Relaxed structures from a DFT study of a free-standing (110) film of 6 cation layers cut from tetragonal (P42/nmc) Hf0.5Zr0.5O2; indexed on a 3.6 × 3.6 × 5.2 Å cell, Hf and Zr in alternate planes, with 1 × (O replaced by 2 F) on each face per 26 Å² cell

They can include metastable forms, forms that only their symmetry keeps from distorting, and reference structures, such as a clean host or a free molecule. Many lattices were held, and may come from another functional. Learned potentials proposed many of the starting structures, and made any amorphous part.

A film (4 F, 6 Hf, 22 O and 6 Zr atoms), relaxed in r2SCAN+rVV10:
38
Lattice="5.0625 0 0 0 5.1806 0 0 0 29.2" pbc="T T F"
F 1.199 3.99 7.006
O 1.48 1.415 7.157
F 3.776 3.634 7.374
Zr 2.493 0.109 8.112
Hf 0.356 2.631 8.317
O 4.201 0.929 8.959
O 1.544 4.046 9.474
O 1.55 1.445 9.674
O 4.201 3.479 9.858
Zr 0.081 0 10.735
Hf 2.623 2.711 10.894
O 3.915 1.526 11.935
O 1.285 3.732 12.045
O 1.319 1.124 12.126
O 3.838 4.184 12.16
Hf 0.044 2.614 13.302
Zr 2.534 0.049 13.371
O 3.828 1.087 14.633
O 1.317 1.618 14.573
O 3.834 3.602 14.612
O 1.298 4.144 14.616
Hf 2.578 2.581 15.91
Zr 0.012 5.168 15.854
O 1.283 1.085 17.01
O 3.829 4.115 17.095
O 1.339 3.694 17.19
O 3.728 1.489 17.33
Hf 0.042 2.626 18.318
Zr 2.47 5.169 18.496
O 1.167 1.4 19.428
O 3.652 3.504 19.529
O 1.154 3.939 19.773
O 3.522 0.877 20.232
Hf 2.29 2.472 20.902
Zr 4.759 4.656 21.107
F 1.161 0.812 21.898
O 3.475 3.582 22.056
F 0.916 3.273 22.194

A film (4 F, 6 Hf, 22 O and 6 Zr atoms), relaxed in r2SCAN+rVV10:
38
Lattice="5.0625 0 0 0 5.1806 0 0 0 29.1" pbc="T T F"
F 4.241 4.408 6.998
O 1.654 3.985 7.105
F 3.985 1.702 7.25
Hf 0.303 2.986 8.097
Zr 2.758 5.169 8.225
O 1.485 1.572 8.978
O 3.915 3.704 9.392
O 1.417 4.115 9.624
O 3.847 1.085 9.726
Hf 2.616 2.537 10.678
Zr 0.006 5.12 10.805
O 1.409 1.046 11.805
O 3.788 4.044 11.969
O 3.86 1.512 12.12
O 1.301 3.572 12.082
Zr 2.548 5.172 13.242
Hf 0.006 2.601 13.324
O 1.267 1.53 14.55
O 3.798 1.011 14.55
O 3.798 3.638 14.55
O 1.267 4.166 14.55
Hf 2.527 2.601 15.777
Zr 5.049 5.172 15.858
O 3.737 1.513 16.98
O 1.234 3.573 17.018
O 3.809 4.045 17.131
O 1.125 1.048 17.295
Zr 2.528 5.121 18.295
Hf 4.98 2.538 18.422
O 3.749 1.086 19.374
O 1.117 4.117 19.477
O 3.682 3.705 19.708
O 1.049 1.573 20.122
Zr 4.839 5.17 20.875
Hf 2.231 2.988 21.004
F 3.611 1.704 21.85
O 0.88 3.987 21.995
F 3.355 4.41 22.102

A film (4 F, 6 Hf, 22 O and 6 Zr atoms), relaxed in r2SCAN+rVV10:
38
Lattice="5.0625 0 0 0 5.1806 0 0 0 29.2" pbc="T T F"
F 0.839 0.868 7.021
O 3.426 1.278 7.124
F 1.09 3.572 7.276
Hf 4.773 2.283 8.115
Zr 2.32 0.104 8.249
O 3.58 3.697 8.973
O 1.158 1.573 9.428
O 3.66 1.165 9.644
O 1.228 4.193 9.754
Hf 2.483 2.751 10.692
Zr 0.024 0.175 10.834
O 3.62 4.272 11.744
O 1.325 1.221 12.032
O 3.82 1.732 12.098
O 1.2 3.763 12.155
Zr 2.564 0.058 13.265
Hf 0.104 2.581 13.376
O 3.886 1.07 14.542
O 3.866 3.708 14.496
O 1.361 4.185 14.612
O 1.326 1.54 14.661
Hf 2.648 2.648 15.772
Zr 0.025 0.001 15.894
O 3.725 1.474 17.021
O 1.275 3.514 17.011
O 3.835 4.023 17.136
O 1.095 0.987 17.4
Hf 5.036 2.504 18.431
Zr 2.471 5.005 18.354
O 0.972 4.085 19.369
O 3.682 1.078 19.495
O 3.607 3.631 19.716
O 1.033 1.483 20.204
Zr 4.822 5.017 20.915
Hf 2.678 2.363 21.033
F 1.435 3.882 21.844
O 3.622 0.98 22.011
F 4.003 3.557 22.179

A film (4 F, 6 Hf, 22 O and 6 Zr atoms), relaxed in r2SCAN+rVV10:
38
Lattice="5.0625 0 0 0 5.1806 0 0 0 29.7" pbc="T T F"
F 4.089 1.552 6.978
O 1.549 1.799 7.295
F 3.896 4.101 7.373
Zr 2.648 0.5 8.16
Hf 0.118 2.683 8.334
O 1.267 4.341 8.8
O 4.03 1.28 9.481
O 1.49 1.612 9.891
O 4.133 3.752 9.913
Zr 0.368 5.111 10.698
Hf 3.019 2.455 11.055
O 1.929 4.162 11.549
O 4.31 1.135 12.061
O 4.31 3.704 12.434
O 1.788 1.47 12.624
Zr 2.975 5.027 13.325
Hf 0.257 2.392 13.663
O 1.694 3.756 14.21
O 3.773 1.329 14.662
O 4.14 3.937 14.995
O 1.112 1.539 15.422
Hf 2.657 2.83 15.941
Zr 4.876 0.227 16.325
O 1.397 4.167 16.79
O 3.317 1.336 17.296
O 3.776 3.844 17.609
O 0.593 0.999 18.19
Zr 2.231 4.98 18.578
Hf 4.434 2.39 19.006
O 1.007 3.57 19.414
O 2.912 1.291 19.939
O 3.354 3.929 20.208
O 0.176 1.691 20.937
Hf 1.763 2.922 21.278
Zr 4.052 0.151 21.558
O 0.567 4.301 22.006
F 2.668 1.45 22.516
F 2.99 3.951 22.722
